Relaxed point defects in Ag2CdSiSe3S (Cm)

Each is one defect in a periodic cell, named by the atoms that it adds and removes. Nearby atoms may have rearranged, and its site needn't be the most stable one. Unless it was free, the lattice is the bulk crystal's, which may come from another functional.

Co in place of one Si atom (Ag12Cd6CoS6Se18Si5, charge +1, atomic moments summing to 3.4 μB), loosely relaxed in r2SCAN+rVV10:
48
Lattice="3.9692 8.1486 -5.9284 4.0808 8.1486 5.9443 8.05 -8.1486 0.016" pbc="T T T"
S 11.857 0.023 -4.325
S 7.853 4.119 -4.259
Si 10.12 0.015 -3.091
Cd 6.085 8.132 -3.097
Si 6.101 4.09 -3.027
Cd 10.13 4.166 -2.96
Se 10.065 -1.79 -1.679
Se 1.949 1.789 -1.678
Se 10.056 1.824 -1.691
Se 6.034 10.401 -1.661
Se 6.004 -2.283 -1.646
Se 6.012 2.28 -1.63
Se 6.032 5.898 -1.623
Se 14.014 5.87 -1.618
Se 9.998 6.392 -1.59
Se 10.016 9.902 -1.593
Ag 7.964 -6.196 0.031
Ag 3.901 -2.18 0.002
Ag 8.026 -1.796 -0.007
Ag 8.044 1.782 -0.001
Ag 3.899 2.165 0.004
Ag 12.013 2.171 -0.006
Ag 3.955 5.927 0.022
Ag 11.928 5.924 0.035
Ag 8.017 10.102 0.045
Ag 11.929 10.403 0.047
Ag 7.968 14.443 -0.025
Ag 8.017 6.165 0.078
Se 4.304 -0.008 1.399
Se 4.35 8.138 1.426
Se 12.392 8.159 1.44
Se 8.367 -4.007 1.456
Se 8.348 3.986 1.479
Se 8.39 12.272 1.474
S 7.958 -0.004 1.649
S 3.868 4.042 1.644
S 7.883 8.143 1.626
S 11.899 4.04 1.662
Co 6.138 -0.005 2.82
Cd 10.17 -0.001 2.889
Si 2.116 4.072 2.876
Si 10.16 4.051 2.906
Si 6.138 8.134 2.852
Cd 10.159 8.151 2.912
Cd 6.135 12.214 2.892
Cd 6.128 3.987 2.972
Se 6.04 6.326 4.248
Se 10.048 2.259 4.323

Co in place of one Si atom (Ag12Cd6CoS6Se18Si5, charge +3), relaxed in r2SCAN+rVV10:
48
Lattice="3.9692 8.1486 -5.9284 4.0808 8.1486 5.9443 8.05 -8.1486 0.016" pbc="T T T"
S 11.86 0.032 -4.354
S 7.83 4.108 -4.296
Si 10.111 0.008 -3.135
Cd 10.119 4.133 -3.073
Cd 6.073 8.143 -3.082
Si 6.112 4.041 -3.021
Se 10.097 -1.799 -1.715
Se 1.947 1.778 -1.666
Se 10.054 1.83 -1.727
Se 9.979 9.922 -1.66
Se 5.988 10.411 -1.669
Se 6.034 -2.264 -1.576
Se 6.085 2.266 -1.552
Se 6.035 5.885 -1.647
Se 14.017 5.852 -1.614
Se 9.984 6.392 -1.636
Ag 7.926 -6.173 0.013
Ag 3.881 -2.117 0.014
Ag 8.164 -1.689 -0.013
Ag 3.913 2.099 -0.021
Ag 11.961 2.174 0.01
Ag 3.978 5.929 0.004
Ag 11.939 5.929 0.007
Ag 7.956 10.105 -0.001
Ag 11.916 10.383 0.005
Ag 7.974 14.421 -0.019
Ag 8.188 1.671 0.058
Ag 7.979 6.157 0.05
Se 8.374 -3.967 1.411
Se 8.382 3.977 1.437
Se 4.328 8.136 1.433
Se 12.352 8.154 1.437
Se 4.412 0.003 1.49
Se 8.401 12.237 1.479
S 3.855 4.018 1.607
S 7.898 8.151 1.608
S 11.895 4.065 1.669
S 7.821 -0.039 1.765
Si 2.112 4.076 2.845
Si 6.144 8.139 2.835
Co 6.107 0 2.949
Cd 10.17 -0.009 2.943
Cd 6.132 4.058 2.857
Si 10.156 4.097 2.915
Cd 6.137 12.18 2.87
Cd 10.137 8.155 2.957
Se 6.051 6.321 4.244
Se 10.021 2.28 4.313

Co in place of one Si atom (Ag12Cd6CoS6Se18Si5, charge -3, atomic moments summing to 1.9 μB), loosely relaxed in r2SCAN+rVV10:
48
Lattice="3.9692 8.1486 -5.9284 4.0808 8.1486 5.9443 8.05 -8.1486 0.016" pbc="T T T"
S 11.808 -0.014 -4.316
S 7.85 4.071 -4.218
Cd 6.101 8.146 -3.182
Si 10.066 -0.007 -3.091
Si 6.103 4.099 -3.009
Cd 10.125 4.182 -2.854
Se 10.051 -1.816 -1.69
Se 1.959 1.813 -1.687
Se 10.038 1.793 -1.697
Se 6.003 10.401 -1.66
Se 6.001 -2.282 -1.615
Se 5.974 2.283 -1.623
Se 6.02 5.914 -1.631
Se 14.027 5.896 -1.635
Se 10.029 6.395 -1.618
Se 10.007 9.882 -1.619
Ag 7.968 -6.245 0.022
Ag 8.04 -1.904 0.012
Ag 8.02 1.914 0.002
Ag 11.998 2.211 0
Ag 3.961 5.94 0.01
Ag 11.897 5.886 0.026
Ag 8.078 6.231 0.037
Ag 8.04 10.077 0.014
Ag 11.866 10.432 0.014
Ag 7.984 14.406 -0.027
Ag 3.895 -2.172 0.058
Ag 3.886 2.155 0.063
Se 4.293 -0.006 1.384
Se 4.407 8.162 1.413
Se 12.357 8.152 1.422
Se 8.358 -4.092 1.496
S 8.057 0.007 1.514
Se 8.336 4.075 1.538
Se 8.392 12.26 1.489
S 7.907 8.166 1.638
S 11.888 4.044 1.699
S 3.849 4.094 1.668
Co 6.233 -0.009 2.72
Cd 10.159 -0.002 2.787
Si 2.108 4.076 2.897
Si 10.14 4.05 2.936
Si 6.169 8.149 2.868
Cd 10.165 8.146 2.933
Cd 6.14 12.215 2.89
Cd 6.107 3.942 3.069
Se 6.059 6.335 4.236
Se 10.057 2.236 4.315

Co in place of one Si atom (Ag12Cd6CoS6Se18Si5, charge -2, atomic moments summing to 2.7 μB), loosely relaxed in r2SCAN+rVV10:
48
Lattice="3.9692 8.1486 -5.9284 4.0808 8.1486 5.9443 8.05 -8.1486 0.016" pbc="T T T"
S 11.855 -0.004 -4.3
S 7.846 4.088 -4.238
Si 10.115 -0.006 -3.07
Cd 6.145 8.145 -3.143
Si 6.099 4.101 -3.026
Cd 10.125 4.162 -2.918
Se 5.994 -2.285 -1.654
Se 10.055 -1.818 -1.681
Se 1.957 1.821 -1.687
Se 10.049 1.8 -1.69
Se 5.98 2.282 -1.651
Se 5.995 10.401 -1.674
Se 6.013 5.911 -1.642
Se 14.046 5.89 -1.644
Se 10.022 6.32 -1.556
Se 10.022 9.977 -1.556
Ag 7.974 -6.232 0.037
Ag 3.917 -2.175 0.03
Ag 8.007 -1.866 -0.018
Ag 8.007 1.857 -0.025
Ag 3.909 2.157 0.035
Ag 12.006 2.189 0.009
Ag 3.966 5.94 0.011
Ag 11.964 5.901 0.04
Ag 7.989 10.08 0.027
Ag 11.961 10.403 0.041
Ag 7.983 14.428 -0.022
Ag 8.017 6.218 0.067
Se 4.316 -0.005 1.373
Se 4.358 8.152 1.438
Se 8.366 -4.062 1.474
S 7.951 -0.003 1.549
Se 8.345 4.036 1.504
Se 12.405 8.146 1.45
Se 8.387 12.269 1.475
S 3.851 4.08 1.648
S 7.873 8.168 1.64
S 11.897 4.037 1.684
Cd 10.09 -0.008 2.793
Co 6.169 -0.001 2.874
Si 10.145 4.042 2.913
Si 2.111 4.075 2.884
Cd 10.162 8.147 2.904
Si 6.139 8.155 2.875
Cd 6.141 12.219 2.875
Cd 6.112 3.983 3.005
Se 6.056 6.342 4.242
Se 10.085 2.233 4.299

Co in place of one Si atom (Ag12Cd6CoS6Se18Si5, atomic moments summing to 2.7 μB), loosely relaxed in r2SCAN+rVV10:
48
Lattice="3.9692 8.1486 -5.9284 4.0808 8.1486 5.9443 8.05 -8.1486 0.016" pbc="T T T"
S 11.857 0.02 -4.323
S 7.84 4.115 -4.263
Si 10.123 0.014 -3.082
Cd 6.107 8.142 -3.121
Si 6.099 4.089 -3.023
Cd 10.122 4.177 -2.974
Se 10.083 -1.797 -1.686
Se 1.934 1.796 -1.686
Se 10.068 1.835 -1.7
Se 6.023 10.398 -1.666
Se 6.01 -2.276 -1.64
Se 6.008 2.276 -1.628
Se 6.033 5.909 -1.64
Se 14.013 5.878 -1.626
Se 9.999 6.384 -1.579
Se 10.017 9.912 -1.579
Ag 7.949 -6.196 0.04
Ag 3.906 -2.162 0.006
Ag 8.059 -1.803 -0.013
Ag 8.062 1.779 -0.016
Ag 3.894 2.156 0.004
Ag 12.022 2.161 0.014
Ag 3.987 5.915 0.023
Ag 7.967 14.452 -0.029
Ag 11.94 5.924 0.053
Ag 8.004 6.173 0.087
Ag 8.001 10.105 0.054
Ag 11.957 10.397 0.052
Se 4.326 -0.003 1.4
Se 4.345 8.129 1.431
Se 8.369 -4.011 1.456
Se 8.354 3.99 1.472
Se 12.395 8.158 1.451
Se 8.39 12.278 1.472
S 7.926 -0.003 1.64
S 3.856 4.04 1.644
S 7.87 8.151 1.63
S 11.891 4.041 1.667
Co 6.134 -0.002 2.87
Cd 10.137 -0.009 2.858
Si 2.112 4.074 2.885
Si 10.151 4.056 2.913
Si 6.13 8.132 2.865
Cd 10.151 8.152 2.913
Cd 6.135 12.211 2.882
Cd 6.126 3.975 2.957
Se 6.042 6.31 4.236
Se 10.052 2.248 4.305

Co in place of one Si atom (Ag12Cd6CoS6Se18Si5, charge +2, atomic moments summing to 2.7 μB), loosely relaxed in r2SCAN+rVV10:
48
Lattice="3.9692 8.1486 -5.9284 4.0808 8.1486 5.9443 8.05 -8.1486 0.016" pbc="T T T"
S 11.861 0.024 -4.327
S 7.871 4.128 -4.267
Si 10.116 0.009 -3.102
Cd 6.093 8.133 -3.105
Si 6.115 4.091 -3.039
Cd 10.138 4.152 -2.967
Se 10.061 -1.794 -1.684
Se 1.956 1.782 -1.678
Se 10.06 1.814 -1.691
Se 6.045 10.404 -1.669
Se 5.999 -2.292 -1.648
Se 6.024 2.287 -1.632
Se 14.008 5.85 -1.61
Se 6.049 5.9 -1.627
Se 10.014 6.371 -1.573
Se 10.004 9.926 -1.585
Ag 7.964 -6.202 0.015
Ag 3.892 -2.179 -0.009
Ag 8.029 -1.783 -0.025
Ag 8.05 1.743 -0.012
Ag 12.021 2.15 -0.02
Ag 3.902 2.185 -0.008
Ag 3.959 5.949 -0.002
Ag 8.002 10.13 0.045
Ag 11.924 10.407 0.046
Ag 7.965 14.468 -0.049
Ag 11.938 5.919 0.054
Ag 8.017 6.142 0.071
Se 8.366 -4.008 1.441
Se 4.311 -0.001 1.369
Se 4.326 8.136 1.443
Se 12.383 8.16 1.436
Se 8.351 3.961 1.467
Se 8.396 12.296 1.476
S 3.877 4.057 1.626
S 7.883 8.148 1.601
S 7.927 -0.02 1.655
S 11.909 4.02 1.661
Co 6.109 -0.004 2.846
Si 6.141 8.14 2.834
Cd 10.146 -0.01 2.916
Si 10.162 4.045 2.894
Si 2.12 4.072 2.852
Cd 10.144 8.149 2.912
Cd 6.142 12.207 2.892
Cd 6.132 4.001 2.953
Se 6.043 6.335 4.242
Se 10.036 2.263 4.332

Zn in place of one Si atom (Ag12Cd6S6Se18Si5Zn), relaxed in r2SCAN+rVV10:
48
Lattice="3.9692 8.1486 -5.9284 4.0808 8.1486 5.9443 8.05 -8.1486 0.016" pbc="T T T"
S 11.848 -0.135 -4.303
S 7.745 4.045 -4.31
Cd 10.074 4.124 -3.169
Si 6.037 4.036 -3.05
Cd 6.104 -0.062 -2.964
Si 10.133 0.001 -3.038
Cd 2.066 4.146 -3.034
Cd 6.003 8.089 -2.948
Se 9.664 6.585 -2.199
Se 10.052 1.881 -1.755
Se 13.863 5.951 -1.84
Se 1.864 1.836 -1.717
Se 5.957 -2.299 -1.562
Se 10.019 -1.766 -1.605
Se 6.022 2.225 -1.63
Se 5.908 5.793 -1.585
Se 5.879 10.39 -1.594
Se 10.017 10.242 -1.441
Ag 3.838 2.609 -0.283
Ag 8.063 6.34 -0.134
Ag 7.677 14.286 -0.066
Ag 8.067 2.146 -0.012
Ag 7.874 9.931 0.009
Ag 12.09 10.292 0.046
Ag 7.93 -6.38 0.075
Ag 3.817 -2.1 0.082
Ag 7.939 -1.94 0.057
Ag 11.86 2.024 0.101
Ag 3.855 5.635 0.078
Ag 12.566 5.834 0.343
S 8.229 0.109 1.348
Se 4.52 7.97 1.336
Se 8.391 -4.152 1.389
Se 8.334 12.179 1.448
Se 8.382 4.252 1.487
Se 12.391 8.141 1.499
S 11.886 3.943 1.694
S 7.957 8.112 1.683
S 3.891 3.872 1.8
Se 4.487 -0.376 1.946
Cd 10.329 0.113 2.669
Zn 6.758 0.576 2.898
Si 2.053 3.992 2.891
Si 10.154 4.085 2.94
Si 6.198 8.157 2.879
Cd 6.237 4.213 3.061
Se 10.102 2.228 4.261
Se 5.961 6.459 4.376

Zn in place of one Si atom (Ag12Cd6S6Se18Si5Zn, charge +2), loosely relaxed in r2SCAN+rVV10:
48
Lattice="3.9692 8.1486 -5.9284 4.0808 8.1486 5.9443 8.05 -8.1486 0.016" pbc="T T T"
S 11.861 -0.097 -4.293
S 7.757 4.057 -4.284
Si 6.023 4.054 -3.061
Cd 10.059 4.074 -3.1
Cd 6.098 -0.048 -2.962
Si 10.133 -0.005 -3.045
Cd 6.001 8.081 -2.923
Se 9.64 6.555 -2.167
Se 13.838 5.936 -1.839
Se 1.833 1.812 -1.709
Se 10.071 1.827 -1.685
Se 6.021 -2.327 -1.592
Se 9.988 -1.795 -1.634
Se 5.984 2.246 -1.627
Se 5.897 5.794 -1.558
Se 5.932 10.388 -1.59
Se 10.077 10.188 -1.442
Ag 3.784 2.618 -0.297
Ag 8.022 6.363 -0.104
Ag 7.664 14.378 -0.101
Ag 3.936 -2.114 0.037
Ag 8.02 2.151 -0.044
Ag 3.798 5.635 0.029
Ag 7.951 10.014 0.014
Ag 7.885 -6.368 0.065
Ag 7.94 -1.905 0.077
Ag 11.93 1.992 0.101
Ag 12.12 10.342 0.056
Ag 12.564 5.875 0.355
S 8.284 0.135 1.329
Se 4.523 7.934 1.349
Se 8.351 -4.136 1.406
Se 8.328 12.252 1.432
Se 8.334 4.227 1.49
Se 12.388 8.161 1.507
S 11.867 3.943 1.643
S 7.963 8.135 1.679
S 3.891 3.894 1.784
Se 4.493 -0.417 1.968
Cd 10.366 0.079 2.708
Zn 6.737 0.511 2.84
Si 2.064 3.996 2.877
Si 10.143 4.066 2.888
Si 6.206 8.132 2.88
Cd 6.12 12.244 2.876
Cd 6.199 4.215 3.089
Se 10.082 2.23 4.255
Se 6.002 6.458 4.426

Zn in place of one Si atom (Ag12Cd6S6Se18Si5Zn, charge +1, atomic moments summing to 0.8 μB), loosely relaxed in r2SCAN+rVV10:
48
Lattice="3.9692 8.1486 -5.9284 4.0808 8.1486 5.9443 8.05 -8.1486 0.016" pbc="T T T"
S 11.851 -0.129 -4.305
S 7.747 4.059 -4.291
Cd 10.072 4.109 -3.151
Si 10.129 -0.011 -3.043
Si 6.023 4.056 -3.047
Cd 6.094 -0.067 -2.944
Cd 5.993 8.092 -2.921
Se 9.694 6.574 -2.186
Se 13.831 5.945 -1.876
Se 1.849 1.823 -1.714
Se 10.061 1.86 -1.741
Se 5.988 -2.325 -1.555
Se 10.006 -1.775 -1.605
Se 5.997 2.238 -1.625
Se 5.922 5.798 -1.554
Se 5.903 10.401 -1.572
Se 10.083 10.234 -1.432
Ag 3.815 2.539 -0.243
Ag 8.085 6.37 -0.128
Ag 7.637 14.312 -0.093
Ag 7.888 -6.393 0.05
Ag 8.046 2.19 -0.034
Ag 7.944 9.965 -0.003
Ag 3.867 -2.09 0.072
Ag 7.934 -1.921 0.089
Ag 11.872 2.004 0.109
Ag 3.835 5.615 0.07
Ag 12.145 10.306 0.075
Ag 12.536 5.846 0.295
S 8.266 0.147 1.31
Se 4.538 7.948 1.325
Se 8.371 -4.165 1.372
Se 8.32 12.214 1.449
Se 8.348 4.257 1.495
Se 12.373 8.125 1.511
S 11.866 3.946 1.668
S 7.968 8.126 1.684
S 3.889 3.86 1.799
Se 4.498 -0.373 1.964
Cd 10.358 0.094 2.657
Zn 6.764 0.55 2.875
Si 2.047 3.983 2.871
Si 10.139 4.084 2.914
Si 6.204 8.148 2.876
Cd 6.12 12.278 2.908
Cd 6.207 4.238 3.078
Se 10.078 2.22 4.239
Se 5.969 6.475 4.41

Zn in place of one Si atom (Ag24Cd12S12Se36Si11Zn, charge -2), relaxed in r2SCAN+rVV10:
96
Lattice="-0.0558 12.2229 -5.9364 -7.9385 0 11.8567 8.1615 0 11.8887" pbc="T T T"
Se 1.96 9.977 -1.671
Se -2.054 10.421 -1.672
Ag -0.069 1.876 -0.003
Ag -0.062 6.273 0.009
Ag -0.068 10.033 -0.002
Se 0.327 4.075 1.436
S -0.163 0.008 1.644
S -0.165 8.153 1.635
Si -1.904 0.004 2.861
Cd -1.913 4.065 2.865
Si 2.115 4.063 2.891
Si -1.908 8.15 2.868
Cd 2.131 8.136 2.879
Cd -1.909 12.215 2.92
Se -6.036 10.412 4.229
Se 2.035 10.408 4.248
Se -2.003 1.807 4.266
Se 2 2.25 4.259
Se 2.008 5.879 4.284
Se -2.003 6.332 4.257
Se -2.011 9.927 4.278
Se 6.051 9.994 4.276
Ag -4.064 1.882 5.929
Ag 4 1.904 5.935
Ag -0.02 2.194 5.94
Ag -4.042 6.287 5.946
Ag 3.993 6.279 5.948
Ag 3.993 10.037 5.948
Ag -0.019 10.309 5.93
Ag -0.036 5.959 5.952
Ag -4.078 10.036 5.953
Se -3.703 12.22 7.267
Se 0.376 0 7.385
Se -3.627 4.073 7.355
Se 4.418 4.105 7.407
Se 0.384 8.126 7.4
S 3.899 0.01 7.55
S -4.127 0.004 7.571
S -0.116 4.067 7.571
S -4.133 8.139 7.587
S 3.913 8.156 7.585
Si 2.186 0.002 8.807
Cd -5.861 4.089 8.804
Si -1.853 4.056 8.816
Cd 2.172 4.092 8.815
Si 6.195 4.1 8.847
Si -5.868 8.168 8.813
Si 2.168 8.167 8.827
Cd 6.2 8.16 8.817
Cd -1.846 8.208 8.917
Se -5.973 1.817 10.168
Se 2.098 1.819 10.186
Se -1.96 2.268 10.217
Se 6.108 2.265 10.211
Se -1.941 5.86 10.193
Se 6.105 5.91 10.247
Se -5.956 6.35 10.205
Se 2.067 6.348 10.221
Se 2.092 9.979 10.198
Se -1.933 10.338 10.31
Ag 0.046 1.933 11.865
Ag -4.017 2.191 11.905
Ag 4.056 2.195 11.887
Ag -3.974 5.947 11.872
Ag 4.035 5.953 11.891
Ag 0.012 6.271 11.888
Ag 0.032 9.983 11.896
Ag -3.98 10.336 11.866
Ag 4.046 10.355 11.88
Se 4.487 0.004 13.317
Se 0.431 4.106 13.347
Se -3.57 8.132 13.324
Se 4.471 8.151 13.309
S 0.061 0.009 13.359
S -4.088 4.097 13.523
S 3.962 4.075 13.521
S -0.056 8.126 13.552
Cd -5.747 0.001 14.642
Cd 2.16 0.002 14.634
Zn -1.76 0.002 14.739
Si 2.218 4.058 14.768
Cd 2.229 8.135 14.759
Si -1.799 8.151 14.774
Cd -1.807 4.014 14.854
Se 2.139 2.246 16.137
Se 2.153 5.877 16.163
Se -1.891 6.355 16.163
Se -1.881 1.886 16.25
Ag 0.079 2.262 17.836
Ag 0.086 5.965 17.815
Ag 0.097 10.359 17.812
Se 0.519 0.01 19.203
Se 0.504 8.158 19.249
S 0.005 4.124 19.491
Cd -1.736 0.01 20.615
Si 2.269 0.004 20.67

Zn in place of one Si atom (Ag24Cd12S12Se36Si11Zn, charge -1, atomic moments summing to 0.8 μB), relaxed in r2SCAN+rVV10:
96
Lattice="-0.0558 12.2229 -5.9364 -7.9385 0 11.8567 8.1615 0 11.8887" pbc="T T T"
Si -1.961 12.219 -3.054
Se 1.978 9.964 -1.653
Se -2.057 10.421 -1.643
Ag -0.089 1.86 -0.011
Ag -0.052 6.26 0.014
Ag -0.054 10.021 0.014
Se 0.352 4.054 1.435
Se 0.28 12.208 1.477
S -0.17 0.003 1.653
S -0.174 8.139 1.652
S -4.171 12.214 1.657
Cd -1.899 4.038 2.856
Si 2.121 4.061 2.909
Si -1.921 8.122 2.877
Cd 2.102 8.146 2.918
Si -5.939 12.218 2.853
Cd -1.918 12.195 2.984
Se 6.049 10.045 4.228
Se -6.05 10.398 4.226
Se -1.999 1.801 4.284
Se 2.034 2.238 4.272
Se 1.98 5.871 4.303
Se -2.015 6.301 4.259
Se -2.042 9.895 4.311
Se 2.033 10.427 4.267
Ag -4.072 1.848 5.926
Ag 4.025 1.94 5.941
Ag 0.009 2.162 5.938
Ag -4.058 6.271 5.947
Ag 3.95 6.32 5.95
Ag 4.02 10.035 5.934
Ag -0.047 10.323 5.935
Ag -0.065 5.974 5.983
Ag -4.109 10.076 5.986
Se -3.625 4.049 7.357
Se 4.442 4.133 7.393
Se 0.36 8.153 7.393
Se 4.436 12.219 7.384
S 3.86 0 7.501
S -0.111 4.043 7.571
S -4.163 8.138 7.567
S 3.897 8.176 7.598
Cd -5.833 12.2 8.734
Si 2.167 0.003 8.798
Si -1.847 4.04 8.812
Cd -5.83 4.085 8.835
Cd 2.188 4.104 8.799
Si -5.887 8.158 8.817
Si 2.148 8.18 8.828
Si 6.206 4.101 8.857
Cd -1.89 8.196 8.874
Cd 6.175 8.156 8.858
Se -5.975 1.798 10.189
Se 2.106 1.828 10.167
Se 6.101 2.248 10.188
Se -1.928 5.866 10.178
Se -5.939 6.35 10.226
Se 2.047 6.358 10.212
Se 2.075 10.001 10.198
Se -1.979 2.271 10.25
Se 6.098 5.892 10.271
Se -1.919 10.342 10.285
Ag 0.059 1.929 11.86
Ag -4.059 2.215 11.948
Ag 4.054 2.177 11.882
Ag -3.923 5.88 11.871
Ag 4.001 5.929 11.882
Ag 0 6.251 11.902
Ag 0.046 9.999 11.89
Ag -3.933 10.27 11.87
Ag 4.03 10.362 11.889
Se -3.65 0.017 13.238
Se 0.43 4.086 13.346
Se -3.605 8.097 13.338
Se 4.473 8.139 13.298
S 0.071 0.015 13.363
S 3.966 4.058 13.518
S -0.074 8.135 13.525
S -4.05 4.086 13.574
Cd 2.183 0.025 14.642
Zn -1.737 0.017 14.746
Cd 2.231 8.133 14.729
Si 2.23 4.063 14.768
Si -1.811 8.184 14.767
Cd -1.754 4.089 14.9
Se 2.122 2.252 16.148
Se -1.871 1.902 16.244
Se 2.137 5.882 16.152
Se -1.901 6.409 16.197
Ag 0.063 2.297 17.843
Ag 0.086 5.962 17.829
Ag 0.081 10.365 17.809
Se 0.539 0.029 19.178
Se 0.475 8.163 19.269
S 0.032 4.129 19.514
Cd -1.761 0.047 20.525
